Relaxed structures from a DFT study of the Σ73 (11 5 0)[001] symmetric tilt grain boundary in bcc Mo

They can include metastable forms and reference structures, such as a clean host or a free molecule. Learned potentials proposed many of the starting structures, and made any amorphous part.

One form of the boundary (Mo124), relaxed in r2SCAN:
124
Lattice="3.1508 0 0 1.5754 19.0355 0 0 0 32.8559" pbc="T T T"
Mo 1.006 1.753 0.336
Mo 0.992 8.761 0.549
Mo 4.149 15.807 0.705
Mo 2.57 3.815 1.144
Mo 2.564 10.833 1.282
Mo 2.586 17.923 1.54
Mo 0.994 5.882 1.898
Mo 4.144 12.904 1.996
Mo 2.602 0.971 2.414
Mo 2.568 7.96 2.64
Mo 2.573 15.007 2.725
Mo 1.024 3.06 3.274
Mo 1.003 10.083 3.413
Mo 4.181 17.155 3.555
Mo 2.56 5.046 4.056
Mo 2.546 12.095 4.115
Mo 1.015 0.205 4.489
Mo 0.963 7.206 4.663
Mo 4.121 14.238 4.716
Mo 2.687 2.233 5.371
Mo 2.671 9.311 5.448
Mo 2.695 16.353 5.474
Mo 3.985 11.406 6.52
Mo 2.354 6.435 6.626
Mo 3.939 18.421 6.65
Mo 2.374 13.596 6.66
Mo 0.688 4.235 7.006
Mo 2.016 16.303 7.823
Mo 2.068 2.163 7.929
Mo 2.028 9.275 7.865
Mo 0.601 7.146 8.604
Mo 3.768 14.174 8.619
Mo 0.568 0.12 8.854
Mo 2.184 12.034 9.174
Mo 2.169 4.992 9.271
Mo 3.694 17.087 9.76
Mo 3.71 10.026 9.885
Mo 0.569 2.979 10.045
Mo 2.155 14.948 10.589
Mo 2.148 7.893 10.662
Mo 2.135 0.902 10.912
Mo 3.735 12.838 11.313
Mo 0.578 5.82 11.4
Mo 2.146 17.853 11.785
Mo 2.163 10.77 12.019
Mo 2.154 3.752 12.174
Mo 3.728 15.741 12.614
Mo 3.73 8.7 12.744
Mo 0.572 1.685 12.987
Mo 2.153 13.64 13.386
Mo 2.153 6.615 13.504
Mo 3.717 18.617 13.841
Mo 3.73 11.56 14.129
Mo 0.578 4.541 14.27
Mo 2.144 16.524 14.679
Mo 2.152 9.487 14.864
Mo 2.144 2.446 15.07
Mo 3.726 14.428 15.47
Mo 3.731 7.414 15.6
Mo 0.564 0.352 15.911
Mo 2.157 12.358 16.233
Mo 2.152 5.33 16.351
Mo 3.72 17.282 16.764
Mo 3.735 10.275 16.977
Mo 0.577 3.229 17.133
Mo 2.156 15.221 17.572
Mo 2.162 8.202 17.71
Mo 2.141 1.113 17.968
Mo 3.732 13.154 18.326
Mo 0.582 6.131 18.424
Mo 2.124 18.064 18.842
Mo 2.158 11.075 19.068
Mo 2.153 4.028 19.153
Mo 3.702 15.976 19.702
Mo 3.723 8.953 19.841
Mo 0.546 1.881 19.983
Mo 2.18 6.94 20.543
Mo 2.166 13.989 20.484
Mo 3.711 18.831 20.917
Mo 0.605 4.797 21.143
Mo 3.763 11.829 21.091
Mo 2.039 16.802 21.799
Mo 2.031 2.683 21.902
Mo 2.055 9.725 21.876
Mo 0.741 7.63 22.948
Mo 0.787 0.614 23.078
Mo 2.352 5.439 23.088
Mo 2.372 12.6 23.054
Mo 4.038 14.8 23.434
Mo 2.71 2.732 24.251
Mo 2.698 9.76 24.293
Mo 2.659 16.873 24.357
Mo 0.958 4.862 25.047
Mo 4.125 11.89 25.032
Mo 4.158 18.915 25.282
Mo 2.542 7.002 25.602
Mo 2.557 14.043 25.699
Mo 1.032 1.948 26.188
Mo 1.016 9.009 26.313
Mo 4.157 16.057 26.473
Mo 2.571 4.087 27.017
Mo 2.578 11.142 27.09
Mo 2.591 18.134 27.34
Mo 0.991 6.198 27.741
Mo 4.148 13.216 27.828
Mo 2.581 1.182 28.213
Mo 2.563 8.265 28.447
Mo 2.572 15.284 28.602
Mo 0.998 3.294 29.042
Mo 0.996 10.336 29.172
Mo 4.155 17.351 29.415
Mo 2.573 5.395 29.814
Mo 2.573 12.42 29.932
Mo 1.009 0.419 30.269
Mo 0.996 7.476 30.557
Mo 4.148 14.495 30.698
Mo 2.583 2.511 31.107
Mo 2.574 9.549 31.292
Mo 2.582 16.59 31.498
Mo 1 4.607 31.898
Mo 0.995 11.621 32.028
Mo 4.162 18.684 32.339
Mo 2.569 6.678 32.661
Mo 2.574 13.705 32.779

One form of the boundary (Mo118), relaxed in r2SCAN:
118
Lattice="3.1508 0 0 1.5754 19.0355 0 0 0 31.321" pbc="T T T"
Mo 1.121 2.492 0.256
Mo 1.166 9.528 0.524
Mo 4.278 16.564 0.782
Mo 2.719 4.577 1.057
Mo 2.737 11.624 1.299
Mo 2.688 18.642 1.557
Mo 1.155 6.648 1.833
Mo 1.136 13.714 2.096
Mo 2.688 1.709 2.338
Mo 2.741 8.731 2.597
Mo 2.685 15.779 2.879
Mo 1.13 3.795 3.141
Mo 1.163 10.836 3.36
Mo 4.25 17.842 3.63
Mo 2.753 5.878 3.964
Mo 2.727 12.937 4.173
Mo 1.095 0.907 4.382
Mo 1.194 7.91 4.677
Mo 4.273 15.031 5.006
Mo 2.71 3.039 5.21
Mo 2.781 10.073 5.37
Mo 2.634 17.015 5.779
Mo 1.137 5.104 6.074
Mo 1.105 12.17 6.222
Mo 2.599 0.131 6.361
Mo 2.903 7.105 6.94
Mo 2.768 14.233 7.097
Mo 1.206 2.249 7.184
Mo 1.343 9.239 7.279
Mo 2.367 4.358 8.344
Mo 2.369 11.464 8.343
Mo 2.331 18.435 8.329
Mo 3.811 16.272 8.659
Mo 3.38 9.224 9.42
Mo 0.353 2.252 9.516
Mo 1.991 14.194 9.591
Mo 1.819 7.091 9.755
Mo 2.1 0.118 10.29
Mo 3.629 12.133 10.491
Mo 0.433 5.09 10.626
Mo 2.088 17.008 10.947
Mo 1.948 10.046 11.334
Mo 2.007 3.019 11.486
Mo 3.627 14.996 11.69
Mo 3.529 7.888 12.024
Mo 0.471 0.881 12.306
Mo 2.016 12.91 12.534
Mo 1.968 5.859 12.735
Mo 3.62 17.829 13.06
Mo 3.568 10.812 13.348
Mo 0.44 3.776 13.56
Mo 2.042 15.762 13.824
Mo 1.984 8.708 14.108
Mo 2.033 1.692 14.353
Mo 3.597 13.691 14.605
Mo 3.567 6.628 14.869
Mo 2.037 18.627 15.141
Mo 1.993 11.6 15.406
Mo 2.003 4.556 15.644
Mo 3.605 16.544 15.917
Mo 3.56 9.507 16.184
Mo 0.448 2.471 16.443
Mo 2.007 14.459 16.717
Mo 1.989 7.412 16.96
Mo 2.038 0.393 17.217
Mo 3.572 12.388 17.494
Mo 3.59 5.321 17.757
Mo 2.039 17.326 17.998
Mo 1.985 10.305 18.258
Mo 2.042 3.257 18.54
Mo 3.596 15.241 18.801
Mo 3.563 8.199 19.02
Mo 0.476 1.193 19.29
Mo 1.973 13.158 19.624
Mo 1.999 6.098 19.834
Mo 3.632 18.128 20.042
Mo 3.532 11.125 20.337
Mo 0.454 4.005 20.667
Mo 2.016 15.996 20.871
Mo 1.945 8.962 21.03
Mo 2.092 2.021 21.439
Mo 3.589 13.932 21.735
Mo 3.621 6.865 21.882
Mo 2.127 18.905 22.022
Mo 1.823 11.93 22.6
Mo 1.959 4.802 22.758
Mo 3.52 16.787 22.845
Mo 3.384 9.796 22.94
Mo 2.395 0.601 23.989
Mo 2.357 7.571 24.004
Mo 2.359 14.678 24.004
Mo 0.916 2.763 24.32
Mo 1.346 9.812 25.08
Mo 4.373 16.784 25.176
Mo 2.735 4.841 25.252
Mo 2.907 11.944 25.416
Mo 2.626 18.918 25.95
Mo 1.097 6.902 26.151
Mo 4.293 13.945 26.287
Mo 2.638 2.028 26.607
Mo 2.778 8.989 26.994
Mo 2.719 16.017 27.146
Mo 1.099 4.04 27.35
Mo 1.197 11.147 27.684
Mo 4.255 18.155 27.966
Mo 2.71 6.125 28.194
Mo 2.758 13.177 28.395
Mo 1.106 1.206 28.721
Mo 1.159 8.224 29.009
Mo 4.286 15.26 29.221
Mo 2.684 3.274 29.484
Mo 2.742 10.327 29.768
Mo 2.693 17.343 30.013
Mo 1.129 5.344 30.266
Mo 1.159 12.408 30.53
Mo 2.689 0.409 30.802
Mo 2.733 7.436 31.067
Mo 2.724 14.479 31.304

One form of the boundary (Mo116), relaxed in r2SCAN:
116
Lattice="3.1508 0 0 1.5754 19.0355 0 0 0 30.7914" pbc="T T T"
Mo 2.573 0.427 0.244
Mo 2.571 7.487 0.503
Mo 2.589 14.439 0.707
Mo 0.999 2.54 1.016
Mo 0.999 9.536 1.272
Mo 4.155 16.541 1.506
Mo 2.581 4.638 1.821
Mo 2.579 11.592 2.031
Mo 2.574 18.647 2.278
Mo 0.999 6.717 2.635
Mo 4.15 13.669 2.813
Mo 2.571 1.741 3.059
Mo 2.57 8.766 3.415
Mo 2.564 15.749 3.574
Mo 1.007 3.856 3.878
Mo 0.998 10.811 4.164
Mo 4.141 17.838 4.317
Mo 2.594 5.936 4.734
Mo 2.58 12.881 4.897
Mo 0.997 0.925 5.059
Mo 1.006 8.002 5.582
Mo 4.161 15.009 5.684
Mo 2.614 3.082 5.895
Mo 2.554 10.008 6.324
Mo 2.547 17.018 6.43
Mo 1.014 5.152 6.807
Mo 2.536 0.142 7.019
Mo 4.126 12.142 6.959
Mo 2.664 7.204 7.708
Mo 2.683 14.259 7.72
Mo 1.14 2.255 7.8
Mo 0.883 9.298 8.633
Mo 2.35 18.45 8.941
Mo 2.37 4.348 8.968
Mo 2.381 11.507 8.967
Mo 3.854 16.276 9.215
Mo 0.433 2.245 10.131
Mo 1.991 7.202 10.231
Mo 2.067 14.183 10.172
Mo 2.178 0.113 10.866
Mo 3.774 12.056 11.003
Mo 0.547 5.145 11.126
Mo 2.179 16.981 11.508
Mo 2.178 9.939 11.583
Mo 2.108 3.051 12.03
Mo 3.731 14.945 12.237
Mo 3.697 7.975 12.373
Mo 0.574 0.881 12.855
Mo 2.164 12.836 13.031
Mo 2.114 5.904 13.193
Mo 3.732 17.798 13.592
Mo 3.739 10.767 13.782
Mo 0.56 3.821 14.049
Mo 2.165 15.706 14.346
Mo 2.157 8.724 14.518
Mo 2.152 1.702 14.854
Mo 3.734 13.622 15.12
Mo 0.568 6.678 15.304
Mo 2.153 18.608 15.64
Mo 2.155 11.549 15.899
Mo 2.137 4.596 16.103
Mo 3.727 16.496 16.412
Mo 3.727 9.5 16.668
Mo 0.571 2.495 16.902
Mo 2.146 14.397 17.217
Mo 2.147 7.443 17.427
Mo 2.152 0.389 17.674
Mo 3.727 12.318 18.031
Mo 0.576 5.366 18.209
Mo 2.155 17.294 18.455
Mo 2.156 10.27 18.811
Mo 2.162 3.287 18.97
Mo 3.72 15.179 19.273
Mo 3.728 8.225 19.559
Mo 0.585 1.198 19.713
Mo 2.132 13.099 20.13
Mo 2.146 6.154 20.292
Mo 3.729 18.111 20.455
Mo 3.72 11.034 20.977
Mo 0.565 4.026 21.08
Mo 2.113 15.954 21.29
Mo 2.172 9.028 21.72
Mo 2.179 2.018 21.826
Mo 3.712 13.884 22.202
Mo 0.6 6.893 22.354
Mo 2.19 18.893 22.414
Mo 2.043 4.776 23.116
Mo 2.063 11.831 23.103
Mo 3.586 16.78 23.196
Mo 3.843 9.738 24.028
Mo 2.376 0.586 24.337
Mo 2.345 7.528 24.363
Mo 2.356 14.687 24.364
Mo 0.872 2.76 24.611
Mo 4.293 16.791 25.527
Mo 2.659 4.852 25.568
Mo 2.735 11.833 25.626
Mo 2.548 18.922 26.262
Mo 0.952 6.979 26.398
Mo 4.179 13.89 26.521
Mo 2.547 2.055 26.904
Mo 2.548 9.096 26.979
Mo 2.619 15.984 27.425
Mo 0.995 4.09 27.632
Mo 1.03 11.06 27.769
Mo 4.152 18.154 28.25
Mo 2.562 6.2 28.426
Mo 2.612 13.131 28.589
Mo 0.995 1.238 28.988
Mo 0.987 8.269 29.178
Mo 4.166 15.215 29.444
Mo 2.562 3.33 29.742
Mo 2.569 10.311 29.914
Mo 2.574 17.334 30.249
Mo 0.992 5.414 30.516
Mo 4.158 12.357 30.699

One form of the boundary (Mo238), relaxed in r2SCAN:
238
Lattice="6.3016 0 0 -1.5754 19.0355 0 0 0 31.6207" pbc="T T T"
Mo 2.876 2.112 0.222
Mo 6.028 2.114 0.219
Mo -0.245 9.122 0.46
Mo 2.905 9.12 0.46
Mo -0.273 16.142 0.664
Mo 2.882 16.137 0.655
Mo 1.315 4.209 1.045
Mo 4.466 4.21 1.039
Mo 1.332 11.209 1.222
Mo 4.482 11.203 1.223
Mo 1.306 18.245 1.454
Mo 4.451 18.247 1.454
Mo -0.244 6.268 1.824
Mo 2.908 6.271 1.82
Mo -0.247 13.279 1.975
Mo 2.902 13.282 1.989
Mo 1.296 1.32 2.261
Mo 4.447 1.334 2.263
Mo 1.338 8.329 2.563
Mo 4.486 8.325 2.57
Mo 1.307 15.352 2.732
Mo 4.458 15.359 2.755
Mo -0.28 3.422 3.113
Mo 2.876 3.424 3.113
Mo -0.24 10.414 3.3
Mo 2.913 10.405 3.294
Mo -0.297 17.428 3.499
Mo 2.876 17.436 3.479
Mo 1.322 5.506 3.965
Mo 4.468 5.512 3.971
Mo 1.316 12.535 4.095
Mo 4.465 12.531 4.086
Mo 2.838 0.558 4.272
Mo 5.987 0.558 4.27
Mo -0.202 7.503 4.725
Mo 2.943 7.513 4.717
Mo -0.247 14.564 4.828
Mo 2.938 14.566 4.903
Mo 1.315 2.632 5.158
Mo 4.458 2.653 5.179
Mo 1.378 9.644 5.322
Mo 4.534 9.665 5.325
Mo 1.385 16.66 5.469
Mo 4.382 16.625 5.616
Mo -0.327 4.694 6.053
Mo 2.801 4.701 6.061
Mo -0.362 11.803 6.115
Mo 2.808 11.752 6.107
Mo -0.449 18.753 6.183
Mo 2.738 18.792 6.177
Mo 4.702 6.799 7
Mo 1.598 13.865 7.189
Mo 0.013 1.891 7.302
Mo 3.134 1.867 7.326
Mo 0.003 9.019 7.312
Mo 3.15 9.007 7.312
Mo 0.004 15.986 7.312
Mo 4.708 13.865 7.436
Mo 1.602 6.795 7.625
Mo 0.444 18.754 8.444
Mo 3.57 18.784 8.446
Mo 0.366 11.803 8.508
Mo 3.497 11.751 8.519
Mo 0.327 4.69 8.573
Mo 3.505 4.699 8.561
Mo 1.922 16.623 9.012
Mo 4.92 16.657 9.156
Mo 4.926 9.64 9.301
Mo 1.769 9.663 9.301
Mo 1.841 2.636 9.454
Mo 4.987 2.639 9.465
Mo 3.366 14.565 9.722
Mo 0.25 14.561 9.798
Mo 0.205 7.497 9.897
Mo 3.359 7.51 9.908
Mo 0.312 0.554 10.356
Mo 3.467 0.553 10.355
Mo 1.839 12.528 10.539
Mo 4.988 12.532 10.53
Mo 1.836 5.503 10.651
Mo 4.982 5.505 10.663
Mo 0.298 17.426 11.127
Mo 3.427 17.433 11.147
Mo 0.242 10.412 11.323
Mo 3.39 10.401 11.331
Mo 0.277 3.418 11.512
Mo 3.427 3.421 11.515
Mo 1.844 15.355 11.872
Mo 4.997 15.35 11.894
Mo 1.817 8.32 12.054
Mo 4.965 8.327 12.061
Mo 1.856 1.321 12.361
Mo 5.005 1.327 12.368
Mo 3.401 13.28 12.634
Mo 0.247 13.274 12.652
Mo 0.245 6.265 12.802
Mo 3.393 6.268 12.803
Mo -1.304 18.242 13.172
Mo 1.851 18.243 13.174
Mo 1.82 11.199 13.401
Mo 4.971 11.205 13.403
Mo 1.836 4.206 13.585
Mo 4.986 4.206 13.583
Mo 0.274 16.138 13.963
Mo 3.42 16.135 13.971
Mo 0.244 9.12 14.163
Mo 3.397 9.116 14.167
Mo 0.275 2.108 14.405
Mo 3.425 2.112 14.408
Mo 1.837 14.055 14.741
Mo 4.988 14.056 14.745
Mo 4.979 7.049 14.92
Mo 1.829 7.054 14.917
Mo 1.859 -0.001 15.222
Mo 3.434 19.033 15.215
Mo 0.254 11.978 15.521
Mo 3.404 11.982 15.511
Mo 0.262 4.975 15.696
Mo 3.412 4.978 15.691
Mo -1.302 16.921 16.029
Mo 1.85 16.924 16.032
Mo 1.821 9.916 16.27
Mo 4.971 9.913 16.27
Mo 1.844 2.899 16.465
Mo 4.999 2.893 16.475
Mo 0.26 14.825 16.849
Mo 3.411 14.826 16.855
Mo 0.244 7.833 17.033
Mo 3.394 7.827 17.032
Mo 0.276 0.788 17.264
Mo 3.42 0.791 17.265
Mo 1.818 12.765 17.631
Mo 4.97 12.767 17.634
Mo 1.824 5.754 17.799
Mo 4.973 5.757 17.785
Mo 0.28 17.701 18.074
Mo 3.431 17.716 18.072
Mo 0.24 10.71 18.38
Mo 3.388 10.706 18.373
Mo 3.42 3.683 18.542
Mo 0.268 3.677 18.565
Mo 1.85 15.611 18.924
Mo 5.006 15.614 18.923
Mo 1.813 8.631 19.105
Mo 4.967 8.621 19.11
Mo 1.85 1.6 19.29
Mo 5.023 1.608 19.309
Mo 0.258 13.523 19.781
Mo 3.404 13.529 19.775
Mo 0.261 6.505 19.896
Mo 3.41 6.501 19.905
Mo -1.261 18.478 20.081
Mo 1.888 18.478 20.083
Mo 1.783 11.523 20.527
Mo 4.929 11.532 20.535
Mo 4.974 4.472 20.639
Mo 1.788 4.47 20.713
Mo 0.268 16.382 20.989
Mo 3.411 16.403 20.968
Mo 0.192 9.37 21.135
Mo 3.348 9.392 21.133
Mo 3.341 2.375 21.28
Mo 0.344 2.411 21.427
Mo 5.088 7.233 21.925
Mo 1.918 7.284 21.918
Mo 1.925 14.334 21.871
Mo 5.054 14.342 21.864
Mo 1.988 0.244 21.988
Mo 5.175 0.283 21.993
Mo 0.024 12.237 22.811
Mo 3.129 5.171 22.999
Mo 4.723 3.05 23.123
Mo 1.576 10.028 23.122
Mo 4.723 10.016 23.123
Mo 4.713 17.145 23.112
Mo 1.592 17.169 23.137
Mo 0.018 5.171 23.246
Mo 3.124 12.241 23.436
Mo 1.156 0.251 24.256
Mo 4.282 0.282 24.255
Mo 4.36 7.233 24.318
Mo 1.229 7.284 24.33
Mo 1.221 14.337 24.371
Mo 4.4 14.345 24.384
Mo 2.804 2.413 24.822
Mo -0.194 2.378 24.966
Mo -0.2 9.395 25.111
Mo 2.957 9.373 25.111
Mo -0.26 16.397 25.276
Mo 2.885 16.399 25.265
Mo 1.361 4.471 25.533
Mo 4.476 4.475 25.608
Mo 1.367 11.525 25.719
Mo 4.521 11.538 25.708
Mo 1.259 18.483 26.165
Mo 4.414 18.481 26.166
Mo -0.261 6.503 26.341
Mo 2.887 6.508 26.349
Mo -0.256 13.53 26.474
Mo 2.89 13.532 26.461
Mo 4.428 1.61 26.938
Mo 1.299 1.603 26.958
Mo 1.336 8.635 27.141
Mo 4.484 8.624 27.133
Mo 1.299 15.614 27.326
Mo 4.449 15.617 27.322
Mo -0.27 3.685 27.704
Mo 2.882 3.681 27.682
Mo -0.238 10.708 27.871
Mo 2.91 10.716 27.865
Mo -0.279 17.709 28.178
Mo 2.87 17.715 28.171
Mo 1.325 5.756 28.444
Mo 4.479 5.762 28.462
Mo 1.333 12.768 28.613
Mo 4.481 12.771 28.612
Mo 2.875 0.792 28.984
Mo 6.031 0.793 28.983
Mo -0.245 7.831 29.213
Mo 2.906 7.836 29.212
Mo -0.26 14.829 29.394
Mo 2.89 14.829 29.395
Mo 1.306 2.901 29.781
Mo 4.452 2.897 29.773
Mo 1.329 9.92 29.977
Mo 4.482 9.916 29.973
Mo 1.301 16.924 30.218
Mo 4.452 16.928 30.216
Mo -0.262 4.979 30.555
Mo 2.889 4.98 30.551
Mo -0.253 11.987 30.731
Mo 2.897 11.981 30.727
Mo 1.292 0.002 31.025
Mo 4.442 0.001 31.032
Mo 1.323 7.053 31.321
Mo 4.472 7.057 31.331
Mo 1.314 14.058 31.501
Mo 4.465 14.06 31.506

The cleaved cell (Mo118), relaxed in r2SCAN:
118
Lattice="3.1508 0 0 1.5754 19.0355 0 0 0 44.321" pbc="T T F"
Mo 2.006 18.242 6.973
Mo 1.999 11.221 7.234
Mo 2.01 4.201 7.476
Mo 3.584 16.346 7.601
Mo 3.58 9.308 7.857
Mo 0.436 2.288 8.085
Mo 2.004 14.248 8.367
Mo 2.002 7.2 8.628
Mo 2.012 0.125 8.819
Mo 3.581 12.125 9.07
Mo 0.434 5.096 9.335
Mo 2.01 17.066 9.671
Mo 2.002 10.013 9.924
Mo 2.011 2.972 10.162
Mo 3.585 14.966 10.389
Mo 3.583 7.93 10.652
Mo 0.437 0.894 10.927
Mo 2.004 12.882 11.207
Mo 2.009 5.843 11.465
Mo 3.59 17.843 11.731
Mo 3.581 10.811 11.978
Mo 0.438 3.77 12.24
Mo 2.011 15.761 12.51
Mo 2.003 8.722 12.768
Mo 2.019 1.688 13.021
Mo 3.585 13.684 13.274
Mo 3.584 6.64 13.53
Mo 2.022 18.639 13.805
Mo 1.999 11.596 14.076
Mo 2.014 4.544 14.339
Mo 3.593 16.54 14.589
Mo 3.576 9.508 14.837
Mo 0.448 2.467 15.113
Mo 2.005 14.456 15.39
Mo 2.001 7.411 15.631
Mo 2.031 0.385 15.882
Mo 3.575 12.375 16.148
Mo 0.444 5.317 16.423
Mo 2.035 17.324 16.669
Mo 1.993 10.298 16.927
Mo 2.041 3.241 17.22
Mo 3.594 15.225 17.466
Mo 3.572 8.192 17.68
Mo 0.475 1.182 17.963
Mo 1.978 13.145 18.291
Mo 2.008 6.087 18.505
Mo 3.635 18.114 18.711
Mo 3.541 11.112 18.995
Mo 0.458 3.995 19.34
Mo 2.023 15.981 19.541
Mo 1.958 8.954 19.701
Mo 2.088 2.007 20.115
Mo 3.596 13.918 20.399
Mo 3.632 6.86 20.546
Mo 2.132 18.88 20.693
Mo 1.839 11.925 21.269
Mo 1.974 4.807 21.427
Mo 3.53 16.774 21.511
Mo 3.401 9.788 21.602
Mo 2.418 0.653 22.645
Mo 2.366 7.58 22.674
Mo 2.364 14.674 22.665
Mo 0.938 2.798 23.001
Mo 1.359 9.817 23.75
Mo 4.392 16.786 23.844
Mo 2.745 4.854 23.933
Mo 2.924 11.95 24.075
Mo 2.645 18.926 24.593
Mo 1.112 6.911 24.822
Mo 1.164 13.95 24.954
Mo 2.66 2.03 25.283
Mo 2.793 8.999 25.664
Mo 2.74 16.025 25.806
Mo 1.115 4.051 26.021
Mo 1.214 11.158 26.352
Mo 4.275 18.164 26.629
Mo 2.723 6.135 26.871
Mo 2.777 13.183 27.058
Mo 1.129 1.214 27.377
Mo 1.175 8.24 27.679
Mo 4.311 15.272 27.891
Mo 2.705 3.28 28.159
Mo 2.757 10.339 28.441
Mo 2.722 17.357 28.669
Mo 1.147 5.359 28.93
Mo 1.178 12.423 29.199
Mo 2.721 0.42 29.473
Mo 2.743 7.454 29.738
Mo 2.75 14.488 29.959
Mo 1.145 2.5 30.233
Mo 1.175 9.555 30.523
Mo 4.309 16.586 30.78
Mo 2.733 4.591 31.043
Mo 2.748 11.635 31.29
Mo 2.73 18.661 31.538
Mo 1.161 6.666 31.812
Mo 1.164 13.717 32.072
Mo 2.728 1.718 32.334
Mo 2.742 8.755 32.59
Mo 2.739 15.783 32.838
Mo 1.157 3.783 33.106
Mo 1.169 10.84 33.395
Mo 4.309 17.872 33.658
Mo 2.739 5.872 33.931
Mo 2.744 12.915 34.146
Mo 1.158 0.917 34.385
Mo 1.165 7.972 34.65
Mo 4.315 15.038 34.976
Mo 2.737 3.028 35.243
Mo 2.743 10.071 35.5
Mo 2.739 17.14 35.679
Mo 1.162 5.153 35.945
Mo 1.167 12.229 36.23
Mo 2.736 0.211 36.456
Mo 2.745 7.253 36.721
Mo 2.744 14.145 36.833
Mo 1.159 2.119 37.079
Mo 1.169 9.144 37.348

The cleaved cell (Mo118), relaxed in r2SCAN:
118
Lattice="3.1508 0 0 1.5754 19.0355 0 0 0 44.321" pbc="T T F"
Mo 3.598 13.285 6.716
Mo 2.022 18.269 7.195
Mo 2.019 11.386 7.336
Mo 2.024 4.197 7.707
Mo 3.599 16.372 7.801
Mo 3.597 9.296 8.139
Mo 0.451 2.283 8.315
Mo 2.02 14.216 8.547
Mo 2.019 7.212 8.839
Mo 2.026 0.145 9.057
Mo 3.596 12.118 9.397
Mo 0.447 5.1 9.562
Mo 2.021 17.072 9.883
Mo 2.018 10.027 10.136
Mo 2.024 2.99 10.403
Mo 3.598 14.984 10.649
Mo 3.596 7.932 10.901
Mo 0.449 0.908 11.157
Mo 2.017 12.905 11.463
Mo 2.021 5.866 11.681
Mo 3.602 17.863 11.962
Mo 3.592 10.817 12.231
Mo 0.448 3.782 12.475
Mo 2.022 15.781 12.742
Mo 2.014 8.737 12.997
Mo 2.03 1.707 13.254
Mo 3.597 13.693 13.533
Mo 3.594 6.648 13.775
Mo 2.03 18.65 14.031
Mo 2.01 11.607 14.319
Mo 2.023 4.561 14.567
Mo 3.6 16.56 14.83
Mo 3.584 9.516 15.083
Mo 0.455 2.477 15.349
Mo 2.012 14.47 15.621
Mo 2.007 7.423 15.867
Mo 2.039 0.405 16.116
Mo 3.581 12.386 16.4
Mo 0.449 5.328 16.663
Mo 2.041 17.336 16.899
Mo 1.998 10.307 17.166
Mo 2.048 3.257 17.454
Mo 3.6 15.239 17.711
Mo 3.575 8.202 17.923
Mo 0.48 1.193 18.199
Mo 1.982 13.159 18.526
Mo 2.009 6.099 18.743
Mo 3.637 18.132 18.949
Mo 3.545 11.126 19.242
Mo 0.459 4.008 19.579
Mo 2.022 15.995 19.773
Mo 1.955 8.965 19.94
Mo 2.092 2.017 20.352
Mo 3.594 13.933 20.641
Mo 3.629 6.871 20.79
Mo 2.132 18.893 20.931
Mo 1.833 11.94 21.506
Mo 1.967 4.816 21.664
Mo 3.532 16.79 21.748
Mo 3.392 9.806 21.846
Mo 2.408 0.647 22.888
Mo 2.355 7.592 22.915
Mo 2.361 14.684 22.909
Mo 0.922 2.797 23.23
Mo 1.341 9.824 23.994
Mo 4.371 16.787 24.085
Mo 2.729 4.858 24.172
Mo 2.901 11.954 24.335
Mo 2.626 18.925 24.834
Mo 1.097 6.917 25.059
Mo 4.3 13.95 25.191
Mo 2.642 2.036 25.518
Mo 2.774 9.004 25.91
Mo 2.722 16.025 26.056
Mo 1.099 4.052 26.252
Mo 1.194 11.165 26.6
Mo 4.257 18.168 26.864
Mo 2.704 6.142 27.113
Mo 2.756 13.19 27.317
Mo 1.109 1.213 27.615
Mo 1.154 8.245 27.916
Mo 4.288 15.275 28.127
Mo 2.684 3.288 28.392
Mo 2.735 10.348 28.692
Mo 2.698 17.355 28.914
Mo 1.125 5.359 29.162
Mo 1.154 12.431 29.451
Mo 2.697 0.425 29.704
Mo 2.721 7.463 29.988
Mo 2.725 14.496 30.221
Mo 1.122 2.5 30.466
Mo 1.152 9.551 30.748
Mo 4.286 16.581 31.014
Mo 2.708 4.596 31.277
Mo 2.722 11.648 31.555
Mo 2.707 18.658 31.77
Mo 1.135 6.662 32.044
Mo 1.139 13.724 32.339
Mo 2.703 1.726 32.561
Mo 2.716 8.77 32.848
Mo 2.71 15.78 33.106
Mo 1.131 3.783 33.341
Mo 1.141 10.839 33.588
Mo 4.282 17.877 33.872
Mo 2.712 5.875 34.163
Mo 2.717 12.938 34.482
Mo 1.131 0.914 34.613
Mo 1.137 7.96 34.889
Mo 4.288 15.067 35.181
Mo 2.708 3.032 35.475
Mo 2.714 10.093 35.738
Mo 2.71 17.138 35.871
Mo 1.132 5.141 36.172
Mo 1.137 12.103 36.329
Mo 2.709 0.192 36.671
Mo 2.714 7.259 36.956
Mo 1.132 2.1 37.295
Mo 1.136 9.109 37.605
